Relaxed structures: Pm-3m PrMg(100) on Fm-3m Au(100)

5 cells of PrMg(100) on 9 of Au(100), with [02-1] along [011]; the film is strained by −0.2% and −0.2% in the plane and +0.3% along its normal. The learned potential PET-MAD placed the film on the substrate, for up to three pairs of terminations. DFT then relaxed up to 6 Å on each side of the interface, with the rest of the substrate held and the rest of the film rigid, and the same atoms of each slab alone.

The strained slab of Pm-3m PrMg(100) alone (15 Mg and 15 Pr atoms), relaxed in r2SCAN+rVV10:
30
Lattice="8.722 0 0 0 8.722 0 0 0 23.04" pbc="T T F"
Pr 7.553 0.815 6.772
Pr 2.317 2.556 6.769
Pr 5.806 4.304 6.766
Pr 0.577 6.048 6.767
Pr 4.066 7.793 6.772
Mg 4.935 1.69 8.606
Mg 8.423 3.435 8.606
Mg 3.19 5.173 8.606
Mg 6.684 6.916 8.605
Mg 1.447 8.662 8.607
Pr 7.551 0.813 10.49
Pr 2.316 2.557 10.492
Pr 5.808 4.304 10.494
Pr 0.576 6.049 10.496
Pr 4.065 7.792 10.49
Mg 4.935 1.686 12.441
Mg 8.424 3.431 12.441
Mg 3.19 5.175 12.441
Mg 6.679 6.92 12.441
Mg 1.446 8.664 12.441
Pr 7.553 0.813 14.469
Pr 2.32 2.558 14.469
Pr 5.809 4.302 14.469
Pr 0.575 6.046 14.469
Pr 4.064 7.791 14.469
Mg 4.941 1.683 16.509
Mg 8.43 3.427 16.509
Mg 3.197 5.172 16.509
Mg 6.685 6.916 16.509
Mg 1.452 8.661 16.509

The interface (54 Au, 15 Mg and 15 Pr atoms), relaxed in r2SCAN+rVV10:
84
Lattice="8.722 0 0 0 8.722 0 0 0 35.84" pbc="T T F"
Au 1.456 1.448 7.121
Au 4.364 1.448 7.121
Au 7.271 1.448 7.121
Au 1.456 4.355 7.121
Au 4.364 4.355 7.121
Au 7.271 4.355 7.121
Au 1.456 7.262 7.121
Au 4.364 7.262 7.121
Au 7.271 7.262 7.121
Au 0.001 2.9 9.158
Au 2.908 2.9 9.158
Au 5.816 2.9 9.158
Au 0.001 5.807 9.158
Au 2.908 5.807 9.158
Au 5.816 5.807 9.158
Au 0.001 8.715 9.158
Au 2.908 8.715 9.158
Au 5.816 8.715 9.158
Au 1.46 1.457 11.226
Au 4.368 1.457 11.226
Au 7.275 1.457 11.226
Au 1.46 4.364 11.226
Au 4.368 4.364 11.226
Au 7.275 4.364 11.226
Au 1.46 7.271 11.226
Au 4.368 7.271 11.226
Au 7.275 7.271 11.226
Au 2.914 2.933 13.244
Au 2.906 0.006 13.272
Au 5.813 0.01 13.26
Au 8.712 0.016 13.259
Au 5.82 2.939 13.255
Au 8.711 2.916 13.255
Au 2.922 5.838 13.272
Au 5.821 5.844 13.268
Au 8.716 5.839 13.252
Au 4.357 1.49 15.276
Au 7.272 1.456 15.33
Au 1.405 4.352 15.254
Au 4.406 4.395 15.303
Au 7.277 4.359 15.321
Au 1.434 7.344 15.294
Au 7.234 7.328 15.345
Au 1.452 1.481 15.353
Au 4.407 7.372 15.379
Mg 8.721 0.116 17.201
Mg 2.881 2.957 17.163
Au 2.859 5.846 17.153
Au 5.856 2.637 17.378
Au 5.909 5.755 17.436
Au 8.664 5.902 17.363
Au 3.171 0.331 17.526
Au 0.136 2.924 17.583
Au 6.055 8.595 17.882
Au 4.256 4.188 19.065
Au 1.492 7.601 19.093
Mg 4.211 7.019 19.19
Mg 1.473 4.857 19.332
Mg 7.096 3.947 19.363
Pr 4.932 1.419 20.234
Pr 0.99 1.702 20.224
Pr 7.456 7.072 20.168
Pr 3.78 4.771 21.79
Pr 2.098 7.663 21.918
Mg 0.522 4.699 22.369
Mg 6.585 3.446 22.88
Mg 5.21 7.543 22.907
Mg 8.045 0.4 23.003
Mg 3.038 1.883 23.145
Pr 5.683 1.093 25.178
Pr 0.45 2.837 25.178
Pr 3.939 4.581 25.178
Pr 7.428 6.326 25.178
Pr 2.194 8.07 25.178
Mg 8.304 0.22 27.189
Mg 3.071 1.965 27.189
Mg 6.559 3.709 27.189
Mg 1.326 5.454 27.189
Mg 4.815 7.198 27.189
Pr 5.686 1.089 29.078
Pr 0.452 2.833 29.078
Pr 3.941 4.577 29.078
Pr 7.43 6.322 29.078
Pr 2.197 8.066 29.078

The strained slab of Pm-3m PrMg(100) alone (15 Mg and 15 Pr atoms), relaxed in r2SCAN+rVV10:
30
Lattice="8.722 0 0 0 8.722 0 0 0 23.04" pbc="T T F"
Mg 7.959 0.455 6.601
Mg 2.726 2.199 6.601
Mg 6.215 3.943 6.601
Mg 0.982 5.688 6.601
Mg 4.47 7.432 6.601
Pr 5.342 1.327 8.639
Pr 0.109 3.071 8.639
Pr 3.598 4.816 8.639
Pr 7.086 6.56 8.639
Pr 1.853 8.305 8.639
Mg 7.958 0.455 10.638
Mg 2.724 2.2 10.638
Mg 6.213 3.944 10.638
Mg 0.98 5.689 10.638
Mg 4.469 7.433 10.638
Pr 5.34 1.328 12.608
Pr 0.106 3.073 12.608
Pr 3.595 4.817 12.608
Pr 7.084 6.561 12.608
Pr 1.851 8.306 12.608
Mg 7.96 0.456 14.619
Mg 2.727 2.2 14.619
Mg 6.216 3.945 14.619
Mg 0.983 5.689 14.619
Mg 4.471 7.434 14.619
Pr 5.342 1.324 16.508
Pr 0.109 3.069 16.508
Pr 3.597 4.813 16.508
Pr 7.086 6.558 16.508
Pr 1.853 8.302 16.508
